Relaxed point defects in BaMgO2 (P3121)

Each is one defect in a periodic cell, named by the atoms that it adds and removes. Nearby atoms may have rearranged, and its site needn't be the most stable one. Unless it was free, the lattice is the bulk crystal's, which may come from another functional.

One interstitial Mn atom (Ba18Mg18MnO36, charge +3, atomic moments summing to 3.8 μB), loosely relaxed in r2SCAN:
73
Lattice="8.852 5.1107 0 0 10.2214 0 0 0 13.5059" pbc="T T T"
O 3.787 10.914 0.165
O 1.059 5.672 0.271
O 6.396 6.055 0.43
Ba 8.577 14.877 0.556
Mg 1.732 7.275 1.122
Mg 4.626 12.33 1.122
Mg 7.47 7.466 1.247
O 6.604 12.581 1.331
O 0.433 1.91 1.894
O 3.445 7.455 2.065
Ba 8.031 10.316 2.196
Ba 4.76 5.145 2.352
Ba 2.403 10.154 2.42
O 3.449 2.756 2.498
O 0.507 8.14 2.474
O 6.445 8.248 2.675
Mg 1.658 2.825 3.328
Mg 7.585 13.178 3.252
Mg 4.715 8.067 3.477
O 6.576 4.337 4.128
O 0.825 4.381 4.132
O 3.816 9.505 4.424
Ba 7.837 6.81 4.523
Ba 1.916 6.907 4.538
O 7.509 11.691 4.546
Ba 4.859 11.986 4.674
O 1.697 1.473 4.755
O 4.592 6.57 4.758
Mg 8.368 10.178 5.482
Mg 5.456 5.077 5.618
Mg 2.484 10.216 5.727
O 4.627 3.59 6.546
O 7.574 8.693 6.457
O 1.574 8.725 6.56
Ba 1.88 3.362 6.726
Ba 7.793 13.486 6.746
Ba 4.869 8.442 6.759
O 0.708 5.831 6.894
O 6.742 5.728 6.983
O 3.727 10.911 7.107
Mg 7.569 7.262 7.83
Mg 1.64 7.231 7.877
Mg 4.585 12.425 7.931
O 3.388 7.182 8.696
O 0.407 2.2 8.757
Ba 7.926 10.206 8.866
O 6.291 12.465 8.942
Ba 4.967 5.098 8.964
Ba 1.844 10.171 8.967
O 6.339 8.028 9.203
O 3.343 2.978 9.28
O 0.412 7.87 9.33
Mg 4.593 8.004 10.031
Mg 1.606 2.937 10.123
Mg 7.61 13.073 10.287
O 3.674 9.453 10.9
O 0.64 4.403 10.976
Ba 4.653 11.797 11.007
Ba 7.735 7.079 11.224
Ba 1.987 6.816 11.262
O 4.704 6.569 11.393
O 1.584 1.451 11.514
O 6.881 4.153 11.615
O 7.448 11.806 11.884
Mg 2.535 10.17 12.324
Mg 5.423 5.221 12.495
Mg 8.481 10.257 12.492
Mn 6.563 13.038 12.964
O 4.78 3.499 13.191
O 1.829 8.639 13.22
O 7.602 8.756 13.305
Ba 1.896 3.206 13.494
Ba 4.853 8.443 13.483

One interstitial Mn atom (Ba18Mg18MnO36, charge +1, atomic moments summing to 3.8 μB), loosely relaxed in r2SCAN:
73
Lattice="8.852 5.1107 0 0 10.2214 0 0 0 13.5059" pbc="T T T"
Ba 4.775 8.301 0.003
Ba 7.832 13.536 0.001
Mn 1.408 1.739 0.052
O 6.681 5.865 0.201
O 3.442 11.021 0.315
O 0.54 5.926 0.386
Mg 7.586 7.343 1.053
Mg 4.575 12.427 1.116
Mg 1.609 7.308 1.203
O 0.586 2.185 1.75
O 3.373 7.198 2.053
O 6.295 12.438 2.061
Ba 5.231 5.116 2.327
Ba 7.766 10.217 2.285
O 3.421 3.174 2.411
Ba 2.052 10.083 2.419
O 6.4 7.885 2.543
O 0.452 8.049 2.594
Mg 1.695 2.961 3.247
Mg 4.659 7.98 3.411
Mg 7.579 13.113 3.437
O 0.7 4.329 4.198
O 6.748 4.4 4.327
O 3.868 9.533 4.253
Ba 1.955 6.737 4.508
Ba 4.831 12.06 4.497
O 1.739 1.49 4.63
Ba 7.876 6.869 4.582
O 4.639 6.598 4.809
O 7.499 11.675 4.791
Mg 2.548 10.2 5.597
Mg 8.387 10.179 5.632
Mg 5.479 5.103 5.69
O 1.676 8.686 6.416
O 4.58 3.611 6.543
O 7.603 8.666 6.551
Ba 7.834 13.541 6.746
Ba 1.906 3.302 6.763
Ba 4.908 8.473 6.768
O 0.834 5.754 6.979
O 6.744 5.78 7.049
O 3.705 10.928 7.008
Mg 1.709 7.279 7.801
Mg 7.599 7.26 7.948
Mg 4.63 12.378 7.898
O 3.409 7.297 8.724
O 6.37 12.356 8.739
O 0.479 2.22 8.851
Ba 4.965 5.075 8.996
Ba 2.028 10.224 8.958
Ba 7.973 10.198 9.016
O 0.459 8.036 9.153
O 3.433 2.836 9.342
O 6.355 8.021 9.291
Mg 4.616 7.969 10.134
Mg 7.598 13.17 10.066
Mg 1.723 2.919 10.25
O 6.813 4.497 10.891
O 3.762 9.478 10.984
O 0.889 4.428 11.148
Ba 1.805 6.944 11.104
Ba 4.944 11.882 11.235
Ba 7.81 6.954 11.264
O 7.647 11.748 11.446
O 4.496 6.491 11.514
O 1.648 1.456 11.644
Mg 5.592 5.08 12.293
Mg 2.523 10.049 12.343
Mg 8.357 10.215 12.432
O 4.909 3.493 13.164
O 1.775 8.522 13.207
O 7.317 8.813 13.245
Ba 2.533 4.417 13.495

One interstitial Mn atom (Ba18Mg18MnO36, charge -1, atomic moments summing to 2.9 μB), relaxed in r2SCAN:
73
Lattice="8.852 5.1107 0 0 10.2214 0 0 0 13.5059" pbc="T T T"
Ba 1.956 3.391 -0.001
O 7.011 5.765 0.035
Ba 4.939 8.564 0.001
Mn 8.804 15.238 0.005
O 0.74 5.921 0.145
O 3.731 10.957 0.31
Mg 7.725 7.311 1.083
Mg 1.666 7.327 1.16
Mg 4.578 12.4 1.238
O 3.466 7.325 1.902
O 0.5 2.539 2.085
Ba 5.168 5.131 2.23
O 6.274 12.287 2.184
Ba 8.064 10.169 2.345
O 6.38 7.947 2.414
Ba 1.98 10.281 2.356
O 3.465 3.03 2.586
O 0.522 7.7 2.662
Mg 4.656 8.047 3.323
Mg 7.628 13.134 3.407
Mg 1.761 3.024 3.459
O 6.734 4.38 4.309
O 3.782 9.504 4.267
O 0.867 4.459 4.364
Ba 7.839 6.869 4.455
Ba 4.915 11.988 4.526
Ba 2.019 6.839 4.567
O 4.708 6.634 4.711
O 1.679 1.508 4.76
O 7.542 11.719 4.843
Mg 5.482 5.114 5.62
Mg 2.533 10.22 5.641
Mg 8.43 10.24 5.686
O 4.573 3.635 6.457
O 1.679 8.715 6.496
O 7.556 8.707 6.478
Ba 1.924 3.338 6.752
Ba 4.889 8.474 6.753
Ba 7.846 13.589 6.75
O 0.856 5.782 7.047
O 6.708 5.809 7.013
O 3.761 10.901 7.027
Mg 4.653 12.424 7.817
Mg 1.688 7.304 7.887
Mg 7.583 7.304 7.865
O 0.465 2.212 8.746
O 6.38 12.393 8.656
O 3.393 7.388 8.795
Ba 4.918 5.162 8.945
Ba 2.024 10.222 9.05
Ba 7.923 10.247 8.98
O 3.426 2.981 9.14
O 0.426 8.021 9.198
O 6.338 8.025 9.24
Mg 1.736 3.04 10.046
Mg 7.556 13.169 10.093
Mg 4.638 8.057 10.182
O 6.404 4.29 10.857
O 0.894 4.519 10.923
O 3.688 9.501 11.089
Ba 7.914 6.852 11.153
Ba 4.771 12.069 11.16
Ba 1.858 7.046 11.279
O 7.499 11.571 11.314
O 1.946 1.704 11.417
O 4.613 6.668 11.603
Mg 5.506 5.11 12.349
Mg 8.446 10.166 12.268
Mg 2.465 10.349 12.421
O 7.617 8.704 13.186
O 4.746 3.61 13.365
O 1.495 8.954 13.474
Ba 7.443 12.924 13.493

One interstitial Mn atom (Ba18Mg18MnO36, charge +5, atomic moments summing to 1.9 μB), loosely relaxed in r2SCAN:
73
Lattice="8.852 5.1107 0 0 10.2214 0 0 0 13.5059" pbc="T T T"
Mn 0.425 0.726 0.011
Ba 2.167 3.753 0.001
O 7.565 5.727 0.024
Ba 4.93 8.53 -0.001
O 0.748 5.991 0.201
O 3.843 10.909 0.233
Mg 7.603 7.45 1.112
Mg 4.627 12.402 1.159
Mg 1.637 7.233 1.325
O 0.658 1.746 1.371
O 3.444 7.447 1.903
O 6.314 12.423 2.094
O 3.37 3.005 2.419
Ba 5.045 5.065 2.38
Ba 7.799 10.288 2.357
O 6.433 7.831 2.51
Ba 2.312 10.078 2.495
O 0.476 8.031 2.594
Mg 4.694 7.966 3.407
Mg 7.603 13.165 3.444
Mg 1.821 2.931 3.474
O 0.686 4.298 4.109
O 6.652 4.368 4.308
O 3.937 9.482 4.341
O 1.699 1.407 4.649
Ba 1.919 6.788 4.6
Ba 7.832 6.764 4.639
Ba 4.945 11.994 4.618
O 4.557 6.502 4.693
O 7.57 11.677 4.755
Mg 8.399 10.147 5.591
Mg 2.558 10.164 5.641
Mg 5.399 5.066 5.67
O 1.687 8.662 6.487
O 7.588 8.652 6.476
O 4.521 3.592 6.573
Ba 1.887 3.261 6.752
Ba 4.86 8.41 6.753
Ba 7.831 13.552 6.75
O 0.855 5.707 6.932
O 6.666 5.787 7.016
O 3.706 10.894 7.03
Mg 1.694 7.204 7.834
Mg 7.531 7.292 7.865
Mg 4.594 12.346 7.913
O 6.335 12.392 8.747
O 3.358 7.195 8.812
O 0.376 2.171 8.859
Ba 4.925 5.055 8.904
Ba 1.945 10.162 8.861
Ba 7.916 10.275 8.885
O 0.463 7.942 9.196
O 6.252 8.143 9.167
O 3.388 2.742 9.396
Mg 1.637 3.045 10.027
Mg 4.558 8.046 10.098
Mg 7.605 13.163 10.06
O 6.722 4.422 10.914
Ba 7.58 7.035 11.014
O 3.568 9.483 10.995
O 0.925 4.417 11.088
Ba 1.87 6.897 11.122
Ba 5.016 11.891 11.147
O 7.605 11.673 11.406
O 4.732 6.703 11.601
O 1.185 1.435 12.151
Mg 5.441 5.028 12.175
Mg 8.432 10.205 12.344
Mg 2.655 10.303 12.398
O 4.814 3.638 13.3
O 7.535 8.778 13.274
O 1.186 9.409 13.492
Ba 7.625 13.204 13.502

One interstitial Mn atom (Ba18Mg18MnO36, atomic moments summing to 3.1 μB), relaxed in r2SCAN:
73
Lattice="8.852 5.1107 0 0 10.2214 0 0 0 13.5059" pbc="T T T"
Ba 1.924 3.334 -0.001
Ba 4.946 8.575 0
Mn 8.812 15.243 0
O 7.012 5.697 0.176
O 0.725 5.896 0.178
O 3.71 10.941 0.324
Mg 7.699 7.321 1.096
Mg 1.627 7.357 1.13
Mg 4.569 12.396 1.229
O 3.415 7.372 1.898
O 0.464 2.483 2.122
Ba 5.057 5.154 2.229
O 6.273 12.262 2.158
Ba 8.044 10.156 2.349
O 6.357 7.974 2.418
Ba 1.985 10.289 2.356
O 3.442 3.022 2.572
O 0.463 7.872 2.592
Mg 4.631 8.059 3.325
Mg 7.581 13.122 3.412
Mg 1.745 3.026 3.466
O 6.744 4.444 4.216
O 3.757 9.507 4.277
O 0.867 4.49 4.353
Ba 1.964 6.902 4.549
Ba 7.836 6.903 4.482
Ba 4.894 11.966 4.529
O 4.646 6.623 4.694
O 1.684 1.523 4.776
O 7.554 11.743 4.837
Mg 5.482 5.117 5.58
Mg 2.525 10.232 5.661
Mg 8.427 10.258 5.691
O 4.62 3.622 6.438
O 1.685 8.723 6.534
O 7.546 8.725 6.472
Ba 1.952 3.383 6.752
Ba 4.87 8.439 6.753
Ba 7.858 13.611 6.752
O 6.712 5.82 6.971
O 3.78 10.9 7.032
O 0.824 5.813 7.066
Mg 7.597 7.303 7.844
Mg 4.668 12.429 7.814
Mg 1.689 7.307 7.926
O 0.475 2.224 8.729
O 6.392 12.413 8.665
O 3.41 7.338 8.813
Ba 4.991 5.155 8.955
Ba 2.057 10.24 9.023
Ba 7.913 10.221 8.978
O 3.452 2.999 9.15
O 6.354 8.005 9.23
O 0.474 8.064 9.289
Mg 1.746 3.028 10.039
Mg 7.569 13.126 10.092
Mg 4.663 8.041 10.182
O 6.575 4.331 10.915
O 0.897 4.494 10.937
O 3.727 9.497 11.085
Ba 7.918 6.859 11.151
Ba 4.77 12.049 11.158
Ba 1.931 6.961 11.278
O 7.481 11.562 11.347
O 1.919 1.646 11.38
O 4.677 6.647 11.612
Mg 8.448 10.155 12.278
Mg 5.556 5.09 12.378
Mg 2.492 10.331 12.407
O 7.615 8.679 13.177
O 4.738 3.583 13.333
O 1.444 8.917 13.332
Ba 7.445 12.908 13.502

One interstitial Mn atom (Ba18Mg18MnO36, charge +2, atomic moments summing to 4.6 μB), loosely relaxed in r2SCAN:
73
Lattice="8.852 5.1107 0 0 10.2214 0 0 0 13.5059" pbc="T T T"
O 0.952 5.722 0.241
O 3.816 10.869 0.222
O 6.37 6.05 0.445
Ba 8.543 14.868 0.545
Mg 1.707 7.274 1.132
Mg 4.614 12.382 1.087
Mg 7.465 7.463 1.247
O 6.541 12.69 1.557
O 0.418 1.913 1.905
O 3.43 7.409 2.068
Ba 7.968 10.35 2.188
Ba 4.804 5.118 2.355
Ba 2.39 10.166 2.395
O 3.406 2.799 2.467
O 0.517 8.127 2.509
O 6.433 8.245 2.676
Mg 1.633 2.842 3.317
Mg 7.578 13.201 3.278
Mg 4.695 8.064 3.464
O 0.783 4.391 4.125
O 6.623 4.386 4.186
O 3.818 9.519 4.405
Ba 7.834 6.833 4.528
Ba 1.914 6.901 4.534
O 7.504 11.713 4.595
Ba 4.858 12.014 4.618
O 1.704 1.491 4.754
O 4.594 6.588 4.765
Mg 8.358 10.192 5.507
Mg 5.452 5.099 5.635
Mg 2.495 10.224 5.717
O 4.588 3.6 6.498
O 7.571 8.698 6.471
O 1.598 8.728 6.558
Ba 1.863 3.365 6.742
Ba 7.802 13.521 6.74
Ba 4.869 8.448 6.767
O 0.714 5.831 6.908
O 6.716 5.753 7.012
O 3.747 10.909 7.094
Mg 1.652 7.232 7.878
Mg 7.562 7.28 7.854
Mg 4.586 12.445 7.896
O 3.401 7.19 8.703
O 0.408 2.159 8.764
Ba 7.911 10.247 8.944
O 6.292 12.578 8.885
Ba 4.972 5.079 8.99
Ba 1.88 10.157 8.988
O 3.328 2.974 9.23
O 6.35 8.054 9.225
O 0.428 7.878 9.316
Mg 1.618 2.914 10.117
Mg 4.611 7.981 10.055
Mg 7.617 13.125 10.286
O 3.681 9.418 10.931
O 0.703 4.391 10.974
Ba 4.667 11.812 11.003
Ba 7.742 7.018 11.222
Ba 1.974 6.827 11.274
O 4.729 6.508 11.392
O 1.627 1.45 11.524
O 7.093 4.253 11.637
O 7.356 11.627 11.613
Mg 2.564 10.171 12.357
Mg 8.434 10.223 12.42
Mg 5.487 5.109 12.477
Mn 6.689 12.845 13.015
O 4.69 3.422 13.063
O 1.832 8.644 13.245
O 7.591 8.735 13.295
Ba 1.889 3.257 13.479
Ba 4.847 8.394 13.47

One interstitial Mn atom (Ba18Mg18MnO36, charge +4, atomic moments summing to 2.8 μB), loosely relaxed in r2SCAN:
73
Lattice="8.852 5.1107 0 0 10.2214 0 0 0 13.5059" pbc="T T T"
Ba 2.12 3.675 0.001
Ba 4.938 8.553 -0.001
Ba 7.632 13.219 0
O 7.41 5.766 0.112
O 0.775 6.001 0.188
O 3.878 10.932 0.222
Mg 7.567 7.464 1.118
Mg 1.641 7.348 1.231
Mg 4.636 12.425 1.164
O 0.565 1.755 1.396
O 3.435 7.481 1.907
O 6.314 12.442 2.106
Ba 7.811 10.317 2.323
O 3.362 3.001 2.426
Ba 5.026 5.099 2.364
O 6.416 7.908 2.534
Ba 2.296 10.116 2.45
O 0.475 8.059 2.568
Mg 1.776 2.93 3.44
Mg 4.678 8.005 3.411
Mg 7.61 13.184 3.438
O 0.681 4.318 4.107
O 6.644 4.38 4.309
O 3.914 9.517 4.337
O 1.667 1.42 4.641
Ba 1.911 6.814 4.557
Ba 7.805 6.799 4.613
Ba 4.938 12.003 4.594
O 4.564 6.534 4.699
O 7.579 11.705 4.763
Mg 2.541 10.184 5.628
Mg 8.4 10.163 5.591
Mg 5.393 5.084 5.676
O 1.684 8.679 6.489
O 7.599 8.66 6.484
O 4.519 3.606 6.577
Ba 1.886 3.27 6.754
Ba 4.87 8.438 6.753
Ba 7.83 13.566 6.753
O 0.861 5.718 6.929
O 6.671 5.799 7.017
O 3.699 10.912 7.021
Mg 1.705 7.215 7.829
Mg 7.547 7.293 7.877
Mg 4.6 12.357 7.916
O 6.346 12.417 8.743
O 3.375 7.219 8.805
O 0.393 2.154 8.866
Ba 4.943 5.061 8.949
Ba 1.984 10.159 8.893
Ba 7.924 10.278 8.912
O 0.469 7.944 9.197
O 6.282 8.15 9.168
O 3.395 2.749 9.399
Mg 1.646 3 10.071
Mg 4.592 8.054 10.094
Mg 7.611 13.184 10.068
O 6.741 4.442 10.938
O 3.642 9.512 10.971
O 0.918 4.413 11.081
Ba 1.902 6.904 11.142
Ba 7.609 7.051 11.057
Ba 5.028 11.926 11.182
O 7.616 11.69 11.399
O 4.76 6.716 11.596
O 1.239 1.367 12.1
Mg 5.542 5.097 12.275
Mg 8.441 10.229 12.342
Mg 2.682 10.287 12.385
O 4.807 3.673 13.318
O 7.526 8.825 13.284
O 1.286 9.305 13.39
Mn 0.368 0.644 13.5
